Relaxed structures from a DFT study of the aqueous equilibrium [WO(C6H4O2)(OH)2(H2O)] ⇌ [WO2(C6H4O2)(OH)(H2O)]⁻ + H⁺; ligand, in any protonation state: catecholate

They can include metastable forms and fragments. Learned potentials proposed many of the starting structures.

A dissolved species (6 C, 8 H, 6 O and 1 W atoms, singlet), relaxed in B3LYP-D4 in a continuum of water:
21
pbc="F F F"
W -0.187 1.466 1.607
O 1.019 1.063 0.08
C 0.568 0.277 -0.924
C 1.289 -0.115 -2.048
C 0.646 -0.93 -2.994
C -0.681 -1.337 -2.81
C -1.405 -0.942 -1.673
C -0.766 -0.133 -0.739
O -1.309 0.346 0.405
H 2.323 0.209 -2.18
H 1.193 -1.249 -3.885
H -1.163 -1.971 -3.557
H -2.44 -1.254 -1.516
O -1.469 1.107 2.963
O -0.708 3.057 1.219
O 1.356 1.927 2.612
O 0.606 -0.696 2.27
H -1.651 0.202 3.267
H 2.055 1.283 2.812
H 0.131 -1.44 1.864
H 0.595 -0.872 3.226

A dissolved species (6 C, 10 H, 7 O and 1 W atoms, singlet), relaxed in B3LYP-D4 in a continuum of water:
24
pbc="F F F"
W -1.593 1.955 -0.097
O -0.217 -1.321 1.17
C 0.565 -1.353 0.04
C 1.648 -2.222 -0.096
C 2.428 -2.196 -1.257
C 2.126 -1.293 -2.281
C 1.043 -0.421 -2.146
C 0.25 -0.443 -0.991
O -0.822 0.365 -0.887
H 1.873 -2.917 0.718
H 3.272 -2.882 -1.354
H 2.733 -1.266 -3.189
H 0.784 0.288 -2.936
O -0.532 3.149 -0.785
O -2.269 2.95 1.418
O -3.038 2.045 -1.06
O -2.525 0.219 1.167
O 0.143 1.467 1.418
H 0.044 -2.016 1.796
H -1.657 3.319 2.073
H -1.871 -0.509 1.261
H -2.781 0.474 2.068
H 0.277 2.054 2.18
H 0.117 0.555 1.769

A dissolved species (6 C, 6 H, 5 O and 1 W atoms, singlet), relaxed in B3LYP-D4 in a continuum of water:
18
pbc="F F F"
W 2.242 -0.808 -0.49
O 1.283 0.77 0.213
C -0.054 0.695 0.427
C -0.866 1.708 0.927
C -2.235 1.434 1.08
C -2.762 0.182 0.738
C -1.937 -0.837 0.234
C -0.582 -0.561 0.087
O 0.366 -1.413 -0.377
H -0.442 2.679 1.188
H -2.895 2.212 1.47
H -3.83 -0.009 0.862
H -2.335 -1.816 -0.038
O 2.441 -2.148 -1.8
O 3.493 0.433 -1.159
O 3.029 -1.483 0.873
H 1.841 -2.256 -2.558
H 3.242 1.218 -1.675

A dissolved species (6 C, 10 H, 7 O and 1 W atoms, singlet), relaxed in B3LYP-D4 in a continuum of water:
24
pbc="F F F"
W 1.745 -0.465 1.745
O -1.14 -1.189 -0.555
C -1.213 0.162 -0.804
C -1.959 0.688 -1.859
C -1.971 2.067 -2.09
C -1.231 2.92 -1.265
C -0.485 2.395 -0.206
C -0.472 1.016 0.04
O 0.212 0.519 1.089
H -2.525 0.004 -2.497
H -2.559 2.469 -2.918
H -1.233 3.998 -1.442
H 0.094 3.043 0.454
O 1.507 -0.173 3.442
O 2.841 -2.061 1.821
O 3.02 0.62 1.283
O 1.684 -1.167 -0.519
O 0.039 -2.068 1.781
H -1.723 -1.687 -1.151
H 2.549 -2.797 2.382
H 2.286 -1.912 -0.68
H 0.797 -1.475 -0.791
H -0.564 -1.905 1.02
H 0.301 -3.001 1.722

A dissolved species (6 C, 10 H, 7 O and 1 W atoms, singlet), relaxed in B3LYP-D4 in a continuum of water:
24
pbc="F F F"
W 0.739 -1.83 -1.31
O 1.633 1.573 0.139
C 0.619 1.325 1.008
C 0.16 2.364 1.827
C -0.868 2.145 2.748
C -1.453 0.879 2.863
C -1.001 -0.168 2.056
C 0.031 0.047 1.134
O 0.483 -0.982 0.38
H 0.624 3.348 1.726
H -1.212 2.97 3.376
H -2.258 0.703 3.58
H -1.433 -1.168 2.127
O 1.894 -3.008 -0.821
O -0.845 -2.886 -1.193
O 0.657 -2.143 -3.221
O -0.95 -0.217 -1.91
O 1.914 -0.328 -1.774
H -1.697 -2.53 -1.494
H 1.308 -1.732 -3.81
H 1.768 0.832 -0.504
H 1.743 0.191 -2.575
H -0.898 0.657 -1.487
H -0.958 -0.039 -2.865

A dissolved species with 12 outer waters (6 C, 32 H, 18 O and 1 W atoms, singlet), relaxed in B3LYP-D4 in a continuum of water:
57
pbc="F F F"
W 0.73 1.978 -0.183
O 1.325 0.819 -1.715
C 0.382 0.212 -2.477
C 0.624 -0.738 -3.464
C -0.476 -1.282 -4.148
C -1.78 -0.877 -3.843
C -2.021 0.082 -2.845
C -0.93 0.62 -2.168
O -0.989 1.534 -1.176
H 1.646 -1.05 -3.687
H -0.306 -2.031 -4.924
H -2.625 -1.312 -4.382
H -3.034 0.402 -2.593
O -0.384 2.455 1.232
O 1.078 3.535 -0.844
O 2.365 1.696 0.693
O 0.286 -0.151 0.6
H -1.172 1.934 1.605
H 2.638 0.873 1.231
H 0.683 -0.927 0.127
H 0.406 -0.364 1.564
O 1.05 -2.532 -0.408
H 0.436 -2.966 0.232
H 0.696 -2.705 -1.294
O -0.703 -3.17 1.612
H -1.444 -2.603 1.298
H -1.099 -4.021 1.853
O 3.68 -2.108 0.088
H 2.763 -2.416 -0.112
H 4.221 -2.907 0.181
O 4.864 2.126 -0.62
H 4.054 2.204 -0.081
H 4.683 1.306 -1.134
O 3.945 -0.171 -1.923
H 3.024 0.167 -1.895
H 3.952 -0.885 -1.248
O 3.129 -0.329 2.111
H 2.317 -0.668 2.546
H 3.386 -1.026 1.461
O -2.293 -1.082 0.639
H -1.408 -0.697 0.436
H -2.757 -1.12 -0.211
O -4.353 2.931 1.385
H -5.231 2.543 1.252
H -3.981 3.054 0.474
O -3.126 3.25 -1.032
H -2.373 2.614 -1.089
H -3.675 3.057 -1.807
O -1.172 0.401 4.491
H -1.738 0.719 3.747
H -1.773 -0.072 5.086
O -2.447 1.197 2.2
H -2.571 0.385 1.657
H -3.21 1.794 1.98
O 0.601 -1.114 3.075
H -0.04 -0.631 3.657
H 0.152 -1.938 2.79

A dissolved species with 12 outer waters (6 C, 32 H, 18 O and 1 W atoms, singlet), relaxed in B3LYP-D4 in a continuum of water:
57
pbc="F F F"
W 0.09 0.639 -0.951
O 1.291 -0.207 -2.306
C 0.729 -0.915 -3.309
C 1.412 -1.639 -4.282
C 0.659 -2.32 -5.253
C -0.74 -2.272 -5.241
C -1.427 -1.541 -4.259
C -0.679 -0.865 -3.3
O -1.176 -0.108 -2.296
H 2.503 -1.673 -4.278
H 1.176 -2.895 -6.025
H -1.309 -2.811 -6.003
H -2.518 -1.495 -4.238
O -1.378 0.838 0.21
O 0.213 2.299 -1.447
O 1.52 0.594 0.281
O -0.049 -1.587 -0.277
H -1.73 0.139 0.844
H 1.726 -0.23 0.824
H -0.972 -1.965 -0.249
H 0.356 -1.717 0.616
O 2.228 4.471 2.152
H 1.553 4.581 1.437
H 3.08 4.416 1.692
O -1.44 2.92 2.06
H -0.575 2.634 2.442
H -1.54 2.3 1.305
O -3.241 1.353 3.479
H -3.037 1.354 4.427
H -2.619 2.009 3.079
O 1.616 -1.526 1.806
H 2.28 -2.254 1.727
H 1.581 -1.202 2.74
O -2.576 -2.441 -0.119
H -2.697 -3.378 0.098
H -2.744 -1.957 0.717
O 3.28 -3.563 1.097
H 2.795 -3.634 0.237
H 3.117 -4.404 1.551
O 1.097 2.031 2.725
H 1.22 1.596 1.856
H 1.61 2.872 2.644
O 1.871 -3.436 -1.257
H 1.431 -4.229 -1.597
H 1.145 -2.81 -1.047
O 0.135 4.584 0.356
H 0.279 3.899 -0.325
H -0.508 4.158 0.964
O 1.451 -0.251 4.213
H 0.634 -0.411 4.709
H 1.332 0.637 3.797
O -2.31 -0.767 2.079
H -2.697 -0.065 2.668
H -1.554 -1.129 2.569
O -2.266 3.691 -2.022
H -1.433 3.208 -1.862
H -2.195 4.473 -1.454

A dissolved species (6 C, 7 H, 6 O and 1 W atoms, charge -1, singlet), relaxed in B3LYP-D4 in a continuum of water:
20
pbc="F F F"
W -1.736 -0.745 1.55
O -1.6 0.02 -0.294
C -0.434 0.575 -0.701
C -0.226 1.159 -1.948
C 1.042 1.687 -2.244
C 2.075 1.619 -1.302
C 1.864 1.027 -0.045
C 0.603 0.509 0.258
O 0.25 -0.075 1.414
H -1.042 1.201 -2.674
H 1.219 2.15 -3.218
H 3.059 2.03 -1.542
H 2.666 0.971 0.695
O -1.024 -1.744 3.046
O -2.454 0.626 2.359
O -3.099 -1.772 1.135
O -0.547 -2.61 0.368
H -0.164 -1.468 3.4
H 0.407 -2.445 0.29
H -0.857 -2.712 -0.546

A dissolved species (6 C, 5 H, 5 O and 1 W atoms, charge -1, singlet), relaxed in B3LYP-D4 in a continuum of water:
17
pbc="F F F"
W 1.329 1.164 1.987
O -0.52 0.872 1.127
C -0.578 0.11 0.013
C -1.737 -0.234 -0.681
C -1.62 -1.042 -1.825
C -0.368 -1.489 -2.261
C 0.801 -1.138 -1.564
C 0.681 -0.34 -0.43
O 1.704 0.092 0.342
H -2.71 0.12 -0.331
H -2.521 -1.322 -2.376
H -0.294 -2.117 -3.152
H 1.786 -1.478 -1.895
O 1.829 -0.022 3.167
O 2.658 2.266 1.71
O 0.254 2.373 3.044
H -0.694 2.184 3.125

A dissolved species (6 C, 7 H, 6 O and 1 W atoms, charge -1, singlet), relaxed in B3LYP-D4 in a continuum of water:
20
pbc="F F F"
W -0.049 1.635 1.735
O 0.875 1.387 -0.022
C 0.874 0.168 -0.611
C 1.5 -0.132 -1.818
C 1.406 -1.442 -2.319
C 0.694 -2.421 -1.617
C 0.061 -2.115 -0.4
C 0.156 -0.817 0.106
O -0.39 -0.379 1.252
H 2.049 0.644 -2.356
H 1.893 -1.692 -3.265
H 0.626 -3.436 -2.016
H -0.498 -2.873 0.153
O -1.494 1.314 2.985
O -0.238 3.367 1.523
O 1.338 1.469 2.784
O -1.976 1.667 0.15
H -1.725 0.392 3.176
H -2.584 2.399 0.341
H -2.518 0.865 0.218

A dissolved species (6 C, 5 H, 5 O and 1 W atoms, charge -1, singlet), relaxed in B3LYP-D4 in a continuum of water:
17
pbc="F F F"
W -0.796 0.391 -3.042
O -0.944 -0.084 -1.184
C -0.2 -0.058 -0.046
C 1.099 0.452 0.014
C 1.8 0.438 1.225
C 1.197 -0.085 2.374
C -0.105 -0.595 2.319
C -0.807 -0.584 1.112
O -2.075 -1.082 1.055
H 1.549 0.857 -0.896
H 2.815 0.837 1.267
H 1.739 -0.098 3.322
H -0.589 -1.007 3.207
O 0.603 -0.383 -3.779
O -2.26 -0.139 -3.866
O -0.621 2.135 -3.226
H -2.405 -0.994 0.144

A dissolved species (6 C, 9 H, 7 O and 1 W atoms, charge -1, singlet), relaxed in B3LYP-D4 in a continuum of water:
23
pbc="F F F"
W -1.441 -0.106 -2.216
O 0.335 -0.094 -1.091
C 0.643 -0.422 0.169
C 0.469 -1.707 0.708
C 0.818 -1.975 2.04
C 1.347 -0.962 2.843
C 1.534 0.326 2.319
C 1.185 0.593 0.998
O 1.363 1.839 0.469
H 0.07 -2.496 0.065
H 0.677 -2.981 2.443
H 1.62 -1.166 3.881
H 1.949 1.129 2.933
O -2.941 0.482 -2.909
O -0.296 1.027 -3.336
O -1.6 2.091 -1.003
O -1.223 -1.672 -2.956
O -2.245 -0.601 -0.505
H 1.069 1.796 -0.461
H 0.636 1.042 -3.068
H -1.665 -0.93 0.201
H -1.04 2.761 -1.427
H -1.264 2.027 -0.095

A dissolved species (6 C, 7 H, 6 O and 1 W atoms, charge -1, singlet), relaxed in B3LYP-D4 in a continuum of water:
20
pbc="F F F"
W 2.367 -0.301 0.172
O 0.758 -1.458 -0.101
C -0.475 -0.958 0.147
C -1.665 -1.667 0.004
C -2.877 -1.014 0.285
C -2.884 0.323 0.696
C -1.683 1.038 0.836
C -0.475 0.393 0.564
O 0.747 0.942 0.657
H -1.643 -2.71 -0.323
H -3.819 -1.559 0.178
H -3.833 0.821 0.912
H -1.68 2.083 1.155
O 3.31 1.388 0.083
O 3.369 -1.24 -0.921
O 2.823 -0.85 1.766
O 1.51 0.528 -2.022
H 2.889 2.161 0.49
H 1.032 1.369 -1.933
H 2.229 0.711 -2.647

A dissolved species (6 C, 7 H, 6 O and 1 W atoms, charge -1, singlet), relaxed in B3LYP-D4 in a continuum of water:
20
pbc="F F F"
W 0.232 2.067 1.11
O -0.648 0.167 1.193
C -0.724 -0.517 0.041
C -1.281 -1.788 -0.119
C -1.295 -2.369 -1.399
C -0.755 -1.692 -2.498
C -0.186 -0.416 -2.34
C -0.176 0.16 -1.072
O 0.348 1.37 -0.776
H -1.701 -2.309 0.744
H -1.734 -3.361 -1.532
H -0.772 -2.155 -3.487
H 0.242 0.124 -3.188
O 0.243 1.936 3.046
O 1.559 3.175 0.784
O -1.197 3.057 0.986
O 2.104 0.524 1.375
H 0.908 1.37 3.468
H 2.907 0.921 1.748
H 1.926 -0.264 1.913

A dissolved species (6 C, 7 H, 6 O and 1 W atoms, charge -1, singlet), relaxed in B3LYP-D4 in a continuum of water:
20
pbc="F F F"
W 0.236 2.035 1.177
O -0.585 0.107 1.235
C -0.708 -0.535 0.064
C -1.234 -1.816 -0.115
C -1.303 -2.35 -1.413
C -0.846 -1.615 -2.513
C -0.308 -0.329 -2.338
C -0.244 0.2 -1.051
O 0.258 1.416 -0.738
H -1.589 -2.383 0.749
H -1.718 -3.35 -1.56
H -0.904 -2.042 -3.518
H 0.056 0.255 -3.187
O 0.377 1.823 3.101
O 1.508 3.195 0.818
O -1.227 2.983 1.184
O 2.161 0.533 1.266
H 1.091 1.268 3.451
H 2.014 -0.307 1.73
H 2.966 0.911 1.656

A dissolved species with 12 outer waters (6 C, 31 H, 18 O and 1 W atoms, charge -1, singlet), relaxed in B3LYP-D4 in a continuum of water:
56
pbc="F F F"
W 1.822 1.018 0.444
O 2.14 0.42 -1.437
C 2.108 -0.894 -1.744
C 2.261 -1.415 -3.026
C 2.177 -2.807 -3.202
C 1.946 -3.65 -2.108
C 1.797 -3.122 -0.813
C 1.878 -1.741 -0.637
O 1.744 -1.089 0.527
H 2.433 -0.744 -3.871
H 2.29 -3.231 -4.203
H 1.883 -4.73 -2.257
H 1.611 -3.771 0.045
O 0.998 0.891 2.197
O 1.365 2.638 -0.09
O 3.468 1.227 0.981
O -0.413 0.56 -0.209
H 0.32 0.181 2.351
H -1.066 1.241 0.104
H -0.811 -0.316 0.016
O 0.375 3.072 -2.641
H 0.113 2.174 -2.926
H 0.765 2.934 -1.746
O 2.696 0.06 4.21
H 2.114 0.473 3.529
H 2.255 0.239 5.054
O -0.795 0.384 -2.948
H -1.694 0.77 -3.072
H -0.624 0.473 -1.982
O -0.673 -1.195 2.76
H -0.99 -1.517 1.892
H 0.123 -1.743 2.964
O -2.155 2.425 0.675
H -1.746 2.639 1.559
H -3.024 2.046 0.875
O -2.178 3.764 -1.774
H -2.172 3.393 -0.864
H -1.258 3.613 -2.099
O 1.84 -2.346 2.955
H 2.219 -1.631 3.511
H 1.883 -1.969 2.042
O -2.004 0.614 4.381
H -2.96 0.492 4.278
H -1.595 -0.09 3.827
O -1.146 -2.335 -2.484
H -0.286 -2.766 -2.625
H -1.006 -1.396 -2.76
O -3.236 1.681 -3.211
H -3.946 1.272 -2.693
H -2.948 2.467 -2.678
O -1.601 -1.882 0.163
H -1.413 -2.143 -0.779
H -2.564 -1.783 0.206
O -0.878 2.771 3.027
H -1.353 2.104 3.577
H -0.087 2.27 2.729

A dissolved species with 12 outer waters (6 C, 31 H, 18 O and 1 W atoms, charge -1, singlet), relaxed in B3LYP-D4 in a continuum of water:
56
pbc="F F F"
W 0.903 0.033 1.033
O 1.658 -0.042 -0.831
C 1.694 -1.217 -1.487
C 2.156 -1.397 -2.789
C 2.101 -2.684 -3.35
C 1.596 -3.762 -2.612
C 1.135 -3.58 -1.297
C 1.184 -2.302 -0.737
O 0.771 -1.966 0.492
H 2.541 -0.545 -3.354
H 2.456 -2.841 -4.371
H 1.559 -4.758 -3.06
H 0.735 -4.414 -0.715
O -0.293 -0.436 2.468
O 0.647 1.789 0.864
O 2.405 -0.064 1.933
O -1.118 -0.034 -0.133
H 0.117 -0.734 3.33
H -1.742 0.667 0.166
H -1.616 -0.89 -0.259
O -0.789 0.578 -2.853
H -0.865 0.38 -1.894
H -1.622 1.061 -3.071
O 0.816 -1.013 4.832
H 0.157 -0.915 5.535
H 1.354 -0.18 4.857
O 2.31 1.252 4.431
H 2.541 0.851 3.567
H 1.625 1.919 4.184
O -2.13 2.332 0.843
H -2.355 2.13 1.777
H -1.15 2.381 0.859
O 0.359 2.991 3.434
H -0.5 2.569 3.642
H 0.529 2.695 2.514
O 0.45 2.937 -1.704
H 0.565 2.577 -0.796
H 0.179 2.156 -2.229
O -2.287 -2.339 -0.791
H -3.254 -2.304 -0.845
H -1.976 -2.329 -1.733
O -3.036 2.108 -3.363
H -3.86 1.701 -3.054
H -2.816 2.794 -2.682
O -1.311 -2.1 -3.348
H -0.457 -2.562 -3.382
H -1.075 -1.142 -3.283
O -2.023 1.439 3.467
H -2.629 1.073 4.128
H -1.485 0.679 3.136
O -2.156 3.908 -1.489
H -2.379 3.494 -0.63
H -1.201 3.678 -1.595
O 4.226 -1.975 0.877
H 3.6 -1.329 1.266
H 3.755 -2.323 0.104

A dissolved species with 12 outer waters (6 C, 29 H, 17 O and 1 W atoms, charge -1, singlet), relaxed in B3LYP-D4 in a continuum of water:
53
pbc="F F F"
W 1.232 -0.942 0.593
O -0.619 -1.512 -0.318
C -0.528 -1.945 -1.593
C -1.597 -2.381 -2.377
C -1.351 -2.779 -3.702
C -0.058 -2.734 -4.232
C 1.02 -2.291 -3.447
C 0.775 -1.901 -2.132
O 1.719 -1.445 -1.281
H -2.605 -2.408 -1.956
H -2.183 -3.125 -4.321
H 0.121 -3.045 -5.265
H 2.036 -2.248 -3.847
O 1.541 -2.477 1.375
O 2.762 -0.083 0.775
O 0.134 -0.165 1.941
H -0.594 0.517 1.869
O 3.853 3.776 0.292
H 3.972 2.962 -0.266
H 4.157 4.509 -0.262
O 1.088 3.625 0.462
H 0.935 2.71 0.138
H 2.068 3.736 0.456
O -0.839 -1.442 4.213
H -0.371 -1.007 3.466
H -1.772 -1.189 4.047
O -2.143 0.769 -0.673
H -2.692 0.757 -1.471
H -1.85 -0.157 -0.522
O -0.691 3.92 2.467
H -1.202 4.722 2.281
H 0.013 3.889 1.766
O -3.255 -0.448 3.196
H -4.123 -0.208 3.552
H -2.872 0.38 2.819
O 4.036 1.435 -1.1
H 3.624 0.861 -0.409
H 3.372 1.438 -1.82
O -0.123 -3.933 3.136
H 0.475 -3.542 2.466
H -0.474 -3.137 3.596
O 0.582 1.065 -0.542
H 1.014 1.135 -1.43
H -0.388 1.102 -0.713
O 1.868 1.313 -2.929
H 1.615 2.063 -3.49
H 1.782 0.528 -3.494
O -2.845 -2.39 1.149
H -3.001 -1.722 1.848
H -2.047 -2.078 0.67
O -1.891 1.548 1.927
H -2.139 1.516 0.979
H -1.541 2.457 2.115

A dissolved species with 12 outer waters (6 C, 29 H, 17 O and 1 W atoms, charge -1, singlet), relaxed in B3LYP-D4 in a continuum of water:
53
pbc="F F F"
W -0.424 -0.868 0.564
O -1.873 -1.867 -0.458
C -1.501 -2.818 -1.343
C -2.365 -3.622 -2.084
C -1.81 -4.567 -2.962
C -0.422 -4.696 -3.094
C 0.448 -3.882 -2.35
C -0.107 -2.949 -1.478
O 0.586 -2.082 -0.702
H -3.446 -3.512 -1.974
H -2.473 -5.209 -3.548
H -0.007 -5.436 -3.782
H 1.532 -3.971 -2.444
O -0.061 -1.669 2.07
O 0.767 0.399 0.287
O -1.881 0.276 1.007
H -2.745 -0.12 1.332
O 0.408 1.6 -2.22
H 0.542 1.169 -1.349
H 0.101 2.508 -1.988
O -2.439 -2.844 3.113
H -2.41 -2.844 4.082
H -1.564 -2.5 2.832
O 2.712 0.798 -3.391
H 2.506 0.53 -4.299
H 1.866 1.176 -3.035
O 0.327 3.425 3.045
H 1.265 3.448 2.724
H 0.188 4.276 3.485
O 2.917 3.35 2.172
H 3.02 3.752 1.297
H 3.035 2.372 2.024
O -0.599 4.009 -1.311
H 0.083 4.664 -1.097
H -0.913 3.669 -0.434
O -1.503 3.005 1.064
H -0.831 3.151 1.778
H -1.648 2.03 1.034
O -4.037 -0.931 1.965
H -4.495 -0.417 2.647
H -3.547 -1.639 2.455
O 3.022 0.671 1.881
H 3.727 0.276 1.312
H 2.199 0.54 1.361
O 3.099 -1.378 -1.712
H 2.219 -1.606 -1.339
H 2.937 -0.627 -2.331
O -3.854 4.302 1.667
H -4.029 4.137 2.605
H -3.01 3.822 1.483
O 4.839 -0.54 0.196
H 5.434 0.087 -0.243
H 4.215 -0.844 -0.517
